Relaxed structures from a DFT study of these cases:
- the reaction NH2* + benzotriazole → C6H4N3* + NH3 on amorphous Si3N4 with 4.3 NH2 and 4.3 NH per nm²
- the reaction benzotriazole → C6H4N3* + H* (by N-H scission, opening one of the surface's Si-N bonds) on amorphous Si3N4 with 4.3 NH2 and 4.3 NH per nm²
- benzotriazole adsorbed on amorphous Si3N4 with 4.3 NH2 and 4.3 NH per nm²

They can include metastable forms and reference structures, such as a clean host or a free molecule. Learned potentials proposed many of the starting structures, and made any amorphous part.

A slab (C6H33N49Si31), relaxed in r2SCAN+rVV10 with the first 39 atoms held:
119
Lattice="10.7284 0 0 0.5929 10.8538 0 0 0 30" pbc="T T F"
H 2.188 4.547 6
H 5.754 2.33 6.18
H 10.494 4.26 6.169
H 3.997 7.335 6.398
H 6.981 8.052 6.418
H 3.483 2.948 6.589
H 6.258 10.457 6.727
H 5.228 4.858 6.786
Si 1.007 4.578 6.898
H 1.956 8.568 7.009
H 10.335 1.802 7.178
N 3.734 6.919 7.282
Si 5.192 1.868 7.478
N 3.711 2.662 7.536
N 8.811 6.255 7.483
H 2.967 10.382 7.474
N 5.474 0.144 7.553
H 8.732 0.884 7.606
H 11.187 8.916 7.608
N 0.959 6.191 7.706
Si 7.428 7.49 7.714
N 8.138 0.096 7.828
Si 4.791 5.75 7.882
Si 2.231 7.385 7.867
N 10.335 8.554 8.019
N 1.193 3.546 8.276
Si 10.277 6.88 8.401
N 3.258 10.443 8.433
Si 10.619 2.415 8.501
N 6.178 6.616 8.522
Si 6.696 0.455 8.708
N 6.376 2.136 8.84
Si 2.89 3.427 8.774
Si 9.291 9.658 8.783
Si 8.696 4.95 8.914
N 7.897 8.588 8.904
N 9.094 3.269 8.985
N 3.942 4.813 9.137
N 2.371 7.853 9.543
Si 2.255 0.797 9.61
N 0.535 1.135 9.558
Si 3.485 9.259 9.632
Si 7.5 3.029 9.836
N 9.8 5.965 9.784
N 7.274 4.738 9.889
N 3.072 2.26 9.997
N 4.981 8.642 10.026
Si 6.646 8.912 10.045
Si 6.428 6.2 10.217
N 7.1 10.53 10.348
N 9.642 10.519 10.32
Si 3.922 5.095 10.823
N 3.408 10.563 10.808
Si 10.526 0.262 10.898
Si 1.959 7.064 11.109
N 7.046 7.584 11.092
N 5.012 6.283 11.238
N 2.296 5.34 11.286
Si 10.016 5.75 11.444
N 7.803 2.454 11.452
Si 8.419 10.338 11.519
Si 3.66 2.451 11.617
N 4.638 3.791 11.59
Si 4.714 7.935 11.632
N 0.957 9.67 11.61
N 10.51 4.116 11.811
N 11.1 7.049 11.771
N 4.742 1.268 12.239
N 3.037 7.981 12.151
Si 4.39 10.698 12.233
N 10.505 1.353 12.271
Si 9.441 2.758 12.275
Si 1.43 4.244 12.372
Si 10.618 8.576 12.431
N 8.939 8.861 12.377
Si 6.462 1.778 12.54
H 5.127 4.003 12.457
N 8.701 6.011 12.505
N 2.231 2.708 12.583
Si 7.894 7.503 12.57
N 5.28 9.275 12.6
Si 2.138 9.348 12.829
N 7.397 0.399 12.907
Si 1.296 1.4 13.246
H 8.568 5.311 13.224
N 2.951 10.807 13.32
H 5.429 9.134 13.594
H 7.865 10.7 13.745
N 6.216 2.931 13.78
N 9.056 3.198 13.917
N 0.855 8.817 13.878
N 1.325 4.84 14.011
N 7.031 7.496 14.048
H 0.93 5.771 14.082
H 7.022 3.412 14.155
H 9.842 3.678 14.344
H 8.781 2.427 14.515
H 5.489 2.776 14.462
H 2.217 4.845 14.494
H 6.901 6.627 14.542
H 0.949 8.155 14.634
H 7.018 8.28 14.682
N 1.029 1.744 14.913
H 3.174 0.23 15.071
H 0.807 2.709 15.121
H 0.401 1.122 15.405
N 5.548 10.183 15.505
N 4.033 0.299 15.641
N 6.657 10.544 16.076
C 4.562 1.355 16.304
H 3.061 2.909 16.419
C 5.88 0.948 16.592
C 4.076 2.616 16.656
C 6.761 1.803 17.257
C 4.966 3.451 17.305
H 7.773 1.492 17.486
C 6.287 3.053 17.602
H 4.643 4.444 17.596
H 6.937 3.751 18.113

A slab (C6H33N49Si31), relaxed in r2SCAN+rVV10 with the first 39 atoms held:
119
Lattice="10.7284 0 0 0.5929 10.8538 0 0 0 30" pbc="T T F"
H 2.188 4.547 6
H 5.754 2.33 6.18
H 10.494 4.26 6.169
H 3.997 7.335 6.398
H 6.981 8.052 6.418
H 3.483 2.948 6.589
H 6.258 10.457 6.727
H 5.228 4.858 6.786
Si 1.007 4.578 6.898
H 1.956 8.568 7.009
H 10.335 1.802 7.178
N 3.734 6.919 7.282
Si 5.192 1.868 7.478
N 3.711 2.662 7.536
N 8.811 6.255 7.483
H 2.967 10.382 7.474
N 5.474 0.144 7.553
H 8.732 0.884 7.606
H 11.187 8.916 7.608
N 0.959 6.191 7.706
Si 7.428 7.49 7.714
N 8.138 0.096 7.828
Si 4.791 5.75 7.882
Si 2.231 7.385 7.867
N 10.335 8.554 8.019
N 1.193 3.546 8.276
Si 10.277 6.88 8.401
N 3.258 10.443 8.433
Si 10.619 2.415 8.501
N 6.178 6.616 8.522
Si 6.696 0.455 8.708
N 6.376 2.136 8.84
Si 2.89 3.427 8.774
Si 9.291 9.658 8.783
Si 8.696 4.95 8.914
N 7.897 8.588 8.904
N 9.094 3.269 8.985
N 3.942 4.813 9.137
N 2.371 7.853 9.543
Si 2.265 0.795 9.616
N 0.545 1.14 9.559
Si 3.487 9.261 9.63
Si 7.494 3.03 9.839
N 9.8 5.964 9.789
N 7.276 4.743 9.896
N 3.077 2.265 10.002
N 4.979 8.626 9.996
Si 6.636 8.92 10.039
Si 6.424 6.204 10.218
N 7.104 10.532 10.34
N 9.648 10.531 10.306
Si 3.924 5.095 10.821
N 3.428 10.559 10.807
Si 10.528 0.269 10.891
Si 1.969 7.073 11.101
N 7.02 7.599 11.111
N 5.009 6.284 11.24
N 2.3 5.345 11.278
N 7.782 2.459 11.459
Si 10.026 5.754 11.453
Si 8.431 10.338 11.501
Si 3.659 2.447 11.626
N 4.636 3.794 11.608
Si 4.713 7.944 11.619
N 0.971 9.684 11.603
N 10.516 4.114 11.822
N 0.388 7.05 11.763
N 3.038 7.994 12.141
N 4.74 1.265 12.237
N 10.481 1.362 12.26
Si 9.42 2.769 12.273
N 8.974 8.863 12.339
Si 4.378 10.704 12.264
Si 1.449 4.25 12.355
Si 10.643 8.579 12.413
Si 6.45 1.764 12.548
H 5.084 4.041 12.484
N 8.732 6.044 12.53
N 2.223 2.705 12.589
Si 7.916 7.529 12.556
N 5.252 9.278 12.596
Si 2.149 9.369 12.835
N 7.385 0.378 12.89
Si 1.263 1.396 13.221
H 8.545 5.327 13.224
N 2.94 10.839 13.313
H 5.83 9.138 13.422
H 7.862 10.662 13.716
N 6.192 2.801 13.874
N 8.987 3.21 13.893
N 0.86 8.819 13.869
N 1.521 4.985 13.955
H 1.067 5.894 13.983
N 7.051 7.726 14.032
H 6.805 3.539 14.179
H 6.312 7.054 14.234
H 8.45 2.522 14.407
H 5.323 2.752 14.381
H 9.808 3.427 14.445
H 0.962 8.164 14.63
H 1.089 4.383 14.653
H 3.113 5.112 14.678
N 0.769 1.801 14.838
H 7.649 7.765 14.848
N 5.125 5.621 15.041
H 10.644 1.325 15.106
N 3.964 4.996 15.292
H 1.484 1.529 15.504
N 6.021 5.261 15.912
C 4.1 4.186 16.372
H 2.194 3.217 16.76
C 5.439 4.362 16.767
C 3.23 3.33 17.053
C 5.961 3.662 17.858
C 3.764 2.645 18.127
H 6.993 3.794 18.16
C 5.109 2.805 18.522
H 3.133 1.967 18.689
H 5.473 2.239 19.371

A slab (C6H33N49Si31), relaxed in r2SCAN+rVV10 with the first 39 atoms held:
119
Lattice="10.7284 0 0 0.5929 10.8538 0 0 0 30" pbc="T T F"
H 2.188 4.547 6
H 5.754 2.33 6.18
H 10.494 4.26 6.169
H 3.997 7.335 6.398
H 6.981 8.052 6.418
H 3.483 2.948 6.589
H 6.258 10.457 6.727
H 5.228 4.858 6.786
Si 1.007 4.578 6.898
H 1.956 8.568 7.009
H 10.335 1.802 7.178
N 3.734 6.919 7.282
Si 5.192 1.868 7.478
N 3.711 2.662 7.536
N 8.811 6.255 7.483
H 2.967 10.382 7.474
N 5.474 0.144 7.553
H 8.732 0.884 7.606
H 11.187 8.916 7.608
N 0.959 6.191 7.706
Si 7.428 7.49 7.714
N 8.138 0.096 7.828
Si 4.791 5.75 7.882
Si 2.231 7.385 7.867
N 10.335 8.554 8.019
N 1.193 3.546 8.276
Si 10.277 6.88 8.401
N 3.258 10.443 8.433
Si 10.619 2.415 8.501
N 6.178 6.616 8.522
Si 6.696 0.455 8.708
N 6.376 2.136 8.84
Si 2.89 3.427 8.774
Si 9.291 9.658 8.783
Si 8.696 4.95 8.914
N 7.897 8.588 8.904
N 9.094 3.269 8.985
N 3.942 4.813 9.137
N 2.371 7.853 9.543
Si 2.256 0.798 9.611
N 0.536 1.135 9.559
Si 3.481 9.264 9.64
Si 7.496 3.031 9.836
N 9.802 5.962 9.785
N 7.275 4.742 9.894
N 3.067 2.267 10.003
N 4.982 8.656 10.048
Si 6.646 8.911 10.041
Si 6.42 6.203 10.218
N 7.105 10.527 10.347
N 9.652 10.515 10.315
Si 3.918 5.098 10.821
N 3.409 10.569 10.807
Si 10.533 0.255 10.902
Si 1.96 7.076 11.109
N 7.036 7.587 11.094
N 5.003 6.288 11.234
N 2.294 5.346 11.28
Si 10.025 5.751 11.448
N 7.788 2.457 11.454
Si 8.429 10.328 11.508
Si 3.658 2.45 11.622
N 4.637 3.794 11.596
Si 4.707 7.939 11.646
N 0.965 9.674 11.634
N 10.515 4.11 11.808
N 11.105 7.051 11.768
N 4.741 1.258 12.222
N 3.029 7.988 12.152
N 10.494 1.36 12.264
Si 9.43 2.764 12.266
Si 4.369 10.7 12.252
Si 1.442 4.254 12.365
Si 10.62 8.574 12.437
N 8.94 8.85 12.36
Si 6.453 1.761 12.535
H 5.098 4.034 12.467
N 8.736 6.026 12.534
N 2.235 2.714 12.605
Si 7.89 7.497 12.563
N 5.258 9.265 12.669
N 7.404 0.391 12.895
Si 2.138 9.351 12.883
Si 1.275 1.395 13.229
H 8.514 5.263 13.165
N 2.947 10.832 13.319
H 5.105 9.078 13.658
H 7.838 10.663 13.705
N 6.188 2.825 13.844
N 8.998 3.201 13.895
N 0.833 8.812 13.893
N 1.446 4.99 13.968
N 6.993 7.401 14.021
H 0.71 5.683 14.068
H 6.854 3.497 14.187
H 8.514 2.466 14.4
H 5.334 2.778 14.372
H 9.836 3.416 14.426
H 2.775 6.131 14.54
H 6.65 8.209 14.513
H 1.301 4.279 14.682
H 7.294 6.704 14.686
H 0.932 8.184 14.675
N 0.785 1.807 14.844
H 10.686 1.301 15.138
N 3.503 6.582 15.138
N 3.697 7.911 15.187
H 1.514 1.594 15.516
H 3.976 3.819 15.873
C 4.363 5.952 15.972
N 4.661 8.182 16.017
C 4.584 4.612 16.293
C 5.117 6.996 16.536
C 5.617 4.356 17.173
C 6.155 6.722 17.43
H 5.837 3.332 17.45
C 6.395 5.394 17.73
H 6.745 7.521 17.862
H 7.193 5.136 18.415

A slab (C6H33N49Si31), relaxed in r2SCAN+rVV10 with the first 39 atoms held:
119
Lattice="10.7284 0 0 0.5929 10.8538 0 0 0 30" pbc="T T F"
H 2.188 4.547 6
H 5.754 2.33 6.18
H 10.494 4.26 6.169
H 3.997 7.335 6.398
H 6.981 8.052 6.418
H 3.483 2.948 6.589
H 6.258 10.457 6.727
H 5.228 4.858 6.786
Si 1.007 4.578 6.898
H 1.956 8.568 7.009
H 10.335 1.802 7.178
N 3.734 6.919 7.282
Si 5.192 1.868 7.478
N 3.711 2.662 7.536
N 8.811 6.255 7.483
H 2.967 10.382 7.474
N 5.474 0.144 7.553
H 8.732 0.884 7.606
H 11.187 8.916 7.608
N 0.959 6.191 7.706
Si 7.428 7.49 7.714
N 8.138 0.096 7.828
Si 4.791 5.75 7.882
Si 2.231 7.385 7.867
N 10.335 8.554 8.019
N 1.193 3.546 8.276
Si 10.277 6.88 8.401
N 3.258 10.443 8.433
Si 10.619 2.415 8.501
N 6.178 6.616 8.522
Si 6.696 0.455 8.708
N 6.376 2.136 8.84
Si 2.89 3.427 8.774
Si 9.291 9.658 8.783
Si 8.696 4.95 8.914
N 7.897 8.588 8.904
N 9.094 3.269 8.985
N 3.942 4.813 9.137
N 2.371 7.853 9.543
Si 2.261 0.794 9.616
N 0.538 1.133 9.558
Si 3.486 9.261 9.63
Si 7.502 3.026 9.836
N 9.799 5.966 9.783
N 7.277 4.74 9.897
N 3.073 2.26 9.998
N 4.98 8.627 9.999
Si 6.639 8.919 10.039
Si 6.422 6.198 10.214
N 7.103 10.531 10.347
N 9.645 10.513 10.319
Si 3.919 5.093 10.825
N 3.427 10.56 10.81
Si 10.528 0.261 10.895
Si 1.965 7.064 11.106
N 7.03 7.59 11.1
N 5.011 6.282 11.246
N 2.297 5.34 11.292
N 7.81 2.443 11.444
Si 10.035 5.745 11.44
Si 8.424 10.339 11.517
Si 3.66 2.448 11.619
N 4.636 3.789 11.585
Si 4.708 7.943 11.614
N 0.964 9.675 11.611
N 10.519 4.111 11.794
N 11.11 7.05 11.763
N 3.039 7.989 12.141
N 4.745 1.27 12.245
N 10.499 1.352 12.266
Si 9.446 2.761 12.267
Si 4.385 10.705 12.264
H 5.138 3.994 12.447
Si 1.435 4.242 12.387
Si 10.635 8.573 12.426
N 8.956 8.859 12.379
Si 6.463 1.78 12.536
N 8.741 6.031 12.52
Si 7.913 7.507 12.544
N 2.228 2.7 12.583
N 5.263 9.275 12.591
Si 2.146 9.356 12.833
N 7.39 0.393 12.905
Si 1.293 1.387 13.227
H 8.507 5.295 13.174
N 2.945 10.816 13.319
H 5.788 9.128 13.447
N 6.222 2.952 13.748
H 7.857 10.696 13.744
N 9.062 3.222 13.899
N 0.863 8.808 13.878
N 1.311 4.805 14.025
N 7.014 7.608 14.029
H 7.011 3.447 14.138
H 0.965 5.75 14.139
H 6.348 6.862 14.203
H 9.817 3.759 14.314
H 5.454 2.847 14.389
H 8.772 2.485 14.532
H 2.134 4.68 14.607
H 0.978 8.126 14.614
H 7.611 7.679 14.843
N 0.986 1.708 14.908
H 0.555 2.6 15.115
H 0.481 0.966 15.38
H 2.62 1.894 15.57
H 4.818 10.191 15.649
N 3.558 2.146 15.968
C 4.941 0.03 16.075
C 4.636 1.38 16.262
N 3.797 3.433 16.294
H 7.084 9.45 16.341
C 6.802 10.489 16.457
C 5.56 2.294 16.805
N 4.99 3.542 16.797
C 7.145 0.541 17.003
C 6.838 1.874 17.188
H 8.122 0.17 17.289
H 7.549 2.575 17.608

A slab (C6H33N49Si31), relaxed in r2SCAN+rVV10 with the first 39 atoms held:
119
Lattice="10.7284 0 0 0.5929 10.8538 0 0 0 30" pbc="T T F"
H 2.188 4.547 6
H 5.754 2.33 6.18
H 10.494 4.26 6.169
H 3.997 7.335 6.398
H 6.981 8.052 6.418
H 3.483 2.948 6.589
H 6.258 10.457 6.727
H 5.228 4.858 6.786
Si 1.007 4.578 6.898
H 1.956 8.568 7.009
H 10.335 1.802 7.178
N 3.734 6.919 7.282
Si 5.192 1.868 7.478
N 3.711 2.662 7.536
N 8.811 6.255 7.483
H 2.967 10.382 7.474
N 5.474 0.144 7.553
H 8.732 0.884 7.606
H 11.187 8.916 7.608
N 0.959 6.191 7.706
Si 7.428 7.49 7.714
N 8.138 0.096 7.828
Si 4.791 5.75 7.882
Si 2.231 7.385 7.867
N 10.335 8.554 8.019
N 1.193 3.546 8.276
Si 10.277 6.88 8.401
N 3.258 10.443 8.433
Si 10.619 2.415 8.501
N 6.178 6.616 8.522
Si 6.696 0.455 8.708
N 6.376 2.136 8.84
Si 2.89 3.427 8.774
Si 9.291 9.658 8.783
Si 8.696 4.95 8.914
N 7.897 8.588 8.904
N 9.094 3.269 8.985
N 3.942 4.813 9.137
N 2.371 7.853 9.543
Si 2.256 0.797 9.61
N 0.536 1.136 9.559
Si 3.485 9.26 9.632
Si 7.501 3.028 9.836
N 9.8 5.964 9.785
N 7.274 4.738 9.89
N 3.073 2.261 9.998
N 4.982 8.642 10.025
Si 6.646 8.911 10.045
Si 6.428 6.201 10.218
N 7.099 10.53 10.347
N 9.641 10.524 10.319
Si 3.922 5.095 10.823
N 3.412 10.563 10.806
Si 10.526 0.263 10.898
Si 1.958 7.064 11.108
N 7.047 7.583 11.092
N 5.011 6.283 11.238
N 2.296 5.34 11.286
Si 10.014 5.751 11.446
N 7.804 2.453 11.453
Si 8.419 10.34 11.517
Si 3.661 2.45 11.617
N 4.639 3.791 11.588
Si 4.711 7.936 11.631
N 0.956 9.669 11.606
N 10.508 4.117 11.814
N 11.099 7.049 11.77
N 4.741 1.267 12.242
N 3.034 7.981 12.152
Si 4.386 10.697 12.239
N 10.506 1.353 12.274
Si 9.442 2.758 12.277
Si 1.43 4.244 12.372
Si 10.616 8.576 12.428
N 8.938 8.863 12.373
Si 6.46 1.778 12.538
H 5.128 4.003 12.456
N 8.702 6.015 12.51
N 2.233 2.71 12.584
Si 7.892 7.507 12.572
N 5.28 9.272 12.603
Si 2.136 9.35 12.829
N 7.397 0.401 12.909
Si 1.3 1.398 13.241
H 8.563 5.309 13.223
N 2.945 10.808 13.312
H 5.368 9.116 13.602
H 7.83 10.682 13.728
N 6.217 2.935 13.775
N 9.057 3.196 13.92
N 0.851 8.817 13.877
N 1.323 4.843 14.011
H 7.024 3.417 14.148
H 0.907 5.766 14.077
N 7.03 7.508 14.053
H 9.848 3.663 14.352
H 8.767 2.428 14.515
H 5.495 2.777 14.461
H 2.22 4.876 14.484
H 6.947 6.645 14.566
H 0.95 8.149 14.627
H 7.044 8.3 14.681
N 1.046 1.743 14.916
H 0.869 2.719 15.123
H 3.026 0.414 15.285
H 0.374 1.156 15.394
N 5.305 10.141 15.504
N 3.94 0.36 15.745
N 6.505 10.354 15.951
C 4.663 1.331 16.356
C 5.944 0.761 16.493
H 3.387 3.057 16.661
C 4.375 2.631 16.776
C 6.991 1.487 17.063
H 7.976 1.05 17.172
C 5.426 3.337 17.331
C 6.713 2.776 17.473
H 5.26 4.353 17.669
H 7.496 3.379 17.915

A slab (C6H33N49Si31), relaxed in r2SCAN+rVV10 with the first 39 atoms held:
119
Lattice="10.7284 0 0 0.5929 10.8538 0 0 0 30" pbc="T T F"
H 2.188 4.547 6
H 5.754 2.33 6.18
H 10.494 4.26 6.169
H 3.997 7.335 6.398
H 6.981 8.052 6.418
H 3.483 2.948 6.589
H 6.258 10.457 6.727
H 5.228 4.858 6.786
Si 1.007 4.578 6.898
H 1.956 8.568 7.009
H 10.335 1.802 7.178
N 3.734 6.919 7.282
Si 5.192 1.868 7.478
N 3.711 2.662 7.536
N 8.811 6.255 7.483
H 2.967 10.382 7.474
N 5.474 0.144 7.553
H 8.732 0.884 7.606
H 11.187 8.916 7.608
N 0.959 6.191 7.706
Si 7.428 7.49 7.714
N 8.138 0.096 7.828
Si 4.791 5.75 7.882
Si 2.231 7.385 7.867
N 10.335 8.554 8.019
N 1.193 3.546 8.276
Si 10.277 6.88 8.401
N 3.258 10.443 8.433
Si 10.619 2.415 8.501
N 6.178 6.616 8.522
Si 6.696 0.455 8.708
N 6.376 2.136 8.84
Si 2.89 3.427 8.774
Si 9.291 9.658 8.783
Si 8.696 4.95 8.914
N 7.897 8.588 8.904
N 9.094 3.269 8.985
N 3.942 4.813 9.137
N 2.371 7.853 9.543
Si 2.265 0.796 9.617
N 0.542 1.14 9.562
Si 3.484 9.261 9.631
Si 7.496 3.03 9.839
N 9.8 5.964 9.785
N 7.274 4.742 9.893
N 3.079 2.265 10.002
N 4.978 8.624 9.995
Si 6.634 8.919 10.035
Si 6.42 6.2 10.216
N 7.101 10.531 10.342
N 9.646 10.525 10.31
Si 3.917 5.094 10.822
N 3.426 10.56 10.811
Si 10.525 0.27 10.894
Si 1.968 7.069 11.1
N 7.016 7.598 11.111
N 5.008 6.28 11.241
N 2.293 5.345 11.269
Si 10.039 5.743 11.443
N 7.788 2.459 11.457
Si 8.426 10.336 11.503
Si 3.653 2.448 11.63
N 4.632 3.795 11.614
Si 4.712 7.94 11.618
N 0.967 9.685 11.606
N 10.527 4.107 11.802
N 0.385 7.052 11.754
N 3.038 7.998 12.137
N 4.738 1.267 12.246
N 10.476 1.358 12.268
Si 9.43 2.778 12.265
Si 4.376 10.706 12.267
Si 1.456 4.259 12.381
Si 10.638 8.575 12.409
N 8.964 8.86 12.353
H 5.039 4.064 12.502
N 8.73 6.024 12.508
Si 7.923 7.51 12.544
Si 6.449 1.774 12.551
N 2.218 2.697 12.588
N 5.24 9.274 12.608
Si 2.143 9.364 12.837
N 7.377 0.378 12.888
Si 1.262 1.395 13.222
H 8.58 5.316 13.219
N 2.939 10.832 13.323
H 5.92 9.161 13.352
H 7.9 10.69 13.736
N 6.236 2.806 13.888
N 9.018 3.237 13.89
N 0.849 8.81 13.868
N 1.537 4.975 13.95
N 7.06 7.669 14.038
H 6.861 3.571 14.088
H 1.128 5.894 14.051
H 5.343 2.919 14.342
H 6.408 6.928 14.292
H 8.496 2.555 14.428
H 9.855 3.474 14.411
H 0.965 8.136 14.61
H 1.245 4.367 14.705
H 7.668 7.844 14.828
N 0.782 1.79 14.851
H 4.513 8.639 15.039
H 10.647 1.331 15.119
N 4.76 5.798 15.217
H 1.494 1.494 15.508
N 4.435 4.615 15.612
C 3.84 8.097 15.691
C 3.911 6.706 15.804
H 2.738 9.807 16.316
C 2.85 8.734 16.412
N 3.396 4.711 16.468
C 3.007 6.003 16.618
H 2.963 3.866 16.8
C 1.947 8.018 17.222
C 2.001 6.641 17.342
H 1.177 8.563 17.755
H 1.299 6.097 17.96

A slab (H28N46Si31), relaxed in r2SCAN+rVV10 with the first 39 atoms held:
105
Lattice="10.7284 0 0 0.5929 10.8538 0 0 0 30" pbc="T T F"
H 2.188 4.547 6
H 5.754 2.33 6.18
H 10.494 4.261 6.169
H 3.997 7.335 6.398
H 6.981 8.052 6.417
H 3.483 2.948 6.589
H 6.258 10.457 6.727
H 5.228 4.859 6.786
Si 1.007 4.577 6.898
H 1.956 8.568 7.009
H 10.335 1.802 7.178
N 3.734 6.919 7.282
Si 5.192 1.868 7.478
N 3.711 2.662 7.536
N 8.811 6.255 7.483
H 2.967 10.382 7.474
N 5.474 0.144 7.553
H 8.732 0.884 7.606
H 11.187 8.916 7.608
N 0.959 6.191 7.706
Si 7.428 7.49 7.714
N 8.138 0.096 7.828
Si 4.791 5.75 7.882
Si 2.231 7.385 7.867
N 10.335 8.554 8.019
N 1.193 3.546 8.275
Si 10.277 6.88 8.401
N 3.258 10.443 8.433
Si 10.619 2.415 8.501
N 6.178 6.616 8.522
Si 6.697 0.455 8.707
N 6.376 2.136 8.839
Si 2.889 3.427 8.774
Si 9.291 9.658 8.783
Si 8.696 4.95 8.914
N 7.897 8.588 8.904
N 9.094 3.269 8.985
N 3.942 4.813 9.137
N 2.371 7.853 9.543
Si 2.262 0.795 9.617
N 0.54 1.135 9.559
Si 3.485 9.261 9.63
Si 7.498 3.028 9.838
N 9.795 5.971 9.783
N 7.276 4.74 9.895
N 3.079 2.261 9.998
N 4.979 8.625 9.997
Si 6.638 8.918 10.039
Si 6.423 6.198 10.214
N 7.103 10.531 10.345
N 9.648 10.519 10.317
Si 3.919 5.091 10.826
N 3.427 10.559 10.809
Si 10.53 0.269 10.902
Si 1.965 7.062 11.103
N 7.032 7.59 11.098
N 5.012 6.28 11.247
N 2.294 5.337 11.281
Si 10.031 5.746 11.438
N 7.793 2.456 11.458
Si 8.427 10.337 11.51
Si 3.647 2.446 11.628
N 4.631 3.788 11.603
Si 4.704 7.942 11.611
N 0.964 9.678 11.615
N 10.512 4.111 11.775
N 11.11 7.047 11.762
N 3.037 7.985 12.143
N 4.74 1.269 12.248
N 10.493 1.36 12.269
Si 9.447 2.765 12.264
Si 4.38 10.702 12.266
Si 1.428 4.236 12.371
Si 10.638 8.571 12.425
N 8.959 8.86 12.374
Si 6.455 1.772 12.542
H 5.1 4.007 12.477
N 8.732 6.028 12.514
Si 7.917 7.51 12.541
N 2.21 2.694 12.579
N 5.267 9.274 12.583
Si 2.146 9.356 12.838
N 7.388 0.387 12.899
H 8.536 5.309 13.198
Si 1.286 1.379 13.269
N 2.951 10.811 13.322
H 5.763 9.116 13.453
H 7.869 10.673 13.726
N 6.217 2.886 13.822
N 9.085 3.233 13.905
N 0.865 8.795 13.877
N 1.304 4.842 13.993
N 7.028 7.627 14.032
H 1.133 5.834 14.087
H 7.009 3.39 14.196
H 6.38 6.874 14.233
H 9.858 3.763 14.303
H 8.819 2.48 14.528
H 5.477 2.716 14.484
H 2.044 4.555 14.62
H 0.972 8.115 14.615
H 7.617 7.764 14.844
N 0.958 1.624 14.93
H 0.197 2.202 15.242
H 1.04 0.793 15.496

A slab (C6H30N48Si31), relaxed in r2SCAN+rVV10 with the first 39 atoms held:
115
Lattice="10.7284 0 0 0.5929 10.8538 0 0 0 30" pbc="T T F"
H 2.188 4.547 6
H 5.754 2.33 6.18
H 10.494 4.261 6.169
H 3.997 7.335 6.398
H 6.981 8.052 6.417
H 3.483 2.948 6.589
H 6.258 10.457 6.727
H 5.228 4.859 6.786
Si 1.007 4.577 6.898
H 1.956 8.568 7.009
H 10.335 1.802 7.178
N 3.734 6.919 7.282
Si 5.192 1.868 7.478
N 3.711 2.662 7.536
N 8.811 6.255 7.483
H 2.967 10.382 7.474
N 5.474 0.144 7.553
H 8.732 0.884 7.606
H 11.187 8.916 7.608
N 0.959 6.191 7.706
Si 7.428 7.49 7.714
N 8.138 0.096 7.828
Si 4.791 5.75 7.882
Si 2.231 7.385 7.867
N 10.335 8.554 8.019
N 1.193 3.546 8.275
Si 10.277 6.88 8.401
N 3.258 10.443 8.433
Si 10.619 2.415 8.501
N 6.178 6.616 8.522
Si 6.697 0.455 8.707
N 6.376 2.136 8.839
Si 2.889 3.427 8.774
Si 9.291 9.658 8.783
Si 8.696 4.95 8.914
N 7.897 8.588 8.904
N 9.094 3.269 8.985
N 3.942 4.813 9.137
N 2.371 7.853 9.543
Si 2.263 0.795 9.617
N 0.538 1.135 9.566
Si 3.486 9.26 9.63
Si 7.499 3.029 9.839
N 9.795 5.97 9.782
N 7.273 4.74 9.889
N 3.075 2.264 10.003
N 4.98 8.627 10
Si 6.639 8.918 10.039
Si 6.425 6.199 10.215
N 7.103 10.531 10.347
N 9.645 10.512 10.317
Si 3.921 5.094 10.825
N 3.43 10.56 10.809
Si 10.525 0.253 10.896
Si 1.964 7.062 11.1
N 7.034 7.591 11.099
N 5.014 6.282 11.245
N 2.295 5.34 11.27
Si 10.032 5.74 11.436
N 7.797 2.463 11.459
Si 8.424 10.325 11.514
Si 3.66 2.45 11.628
N 4.632 3.794 11.609
Si 4.707 7.941 11.616
N 0.965 9.669 11.611
N 10.525 4.105 11.771
N 11.11 7.041 11.76
N 3.038 7.986 12.14
N 4.746 1.271 12.246
N 10.489 1.346 12.279
Si 9.443 2.78 12.274
Si 4.387 10.705 12.262
Si 1.438 4.258 12.38
Si 10.638 8.563 12.429
N 8.961 8.852 12.376
H 5.104 4.011 12.484
N 8.717 6.009 12.496
Si 7.919 7.5 12.543
Si 6.464 1.774 12.551
N 2.214 2.699 12.585
N 5.259 9.275 12.591
Si 2.144 9.35 12.84
N 7.387 0.379 12.892
Si 1.288 1.374 13.171
H 8.576 5.322 13.227
N 2.936 10.826 13.308
H 5.769 9.117 13.453
N 6.228 2.885 13.829
H 7.992 10.734 13.767
N 9.091 3.23 13.913
N 0.867 8.794 13.871
N 1.361 4.891 13.98
N 7.042 7.618 14.036
H 1.323 5.894 14.091
H 7.04 3.349 14.215
H 9.875 3.756 14.298
H 6.467 6.825 14.294
H 8.93 2.44 14.53
H 5.495 2.701 14.498
H 1.961 4.456 14.668
H 0.947 8.173 14.661
H 7.612 7.875 14.831
N 0.895 1.707 14.91
N 10.576 1.175 15.537
N 1.806 2.302 15.683
C 10.806 1.457 16.834
C 1.306 2.166 16.925
H 9.111 0.627 17.912
C 10.046 1.169 17.981
C 1.803 2.603 18.165
H 2.739 3.143 18.235
C 10.549 1.602 19.184
C 1.048 2.309 19.274
H 10.001 1.4 20.096
H 1.393 2.624 20.252
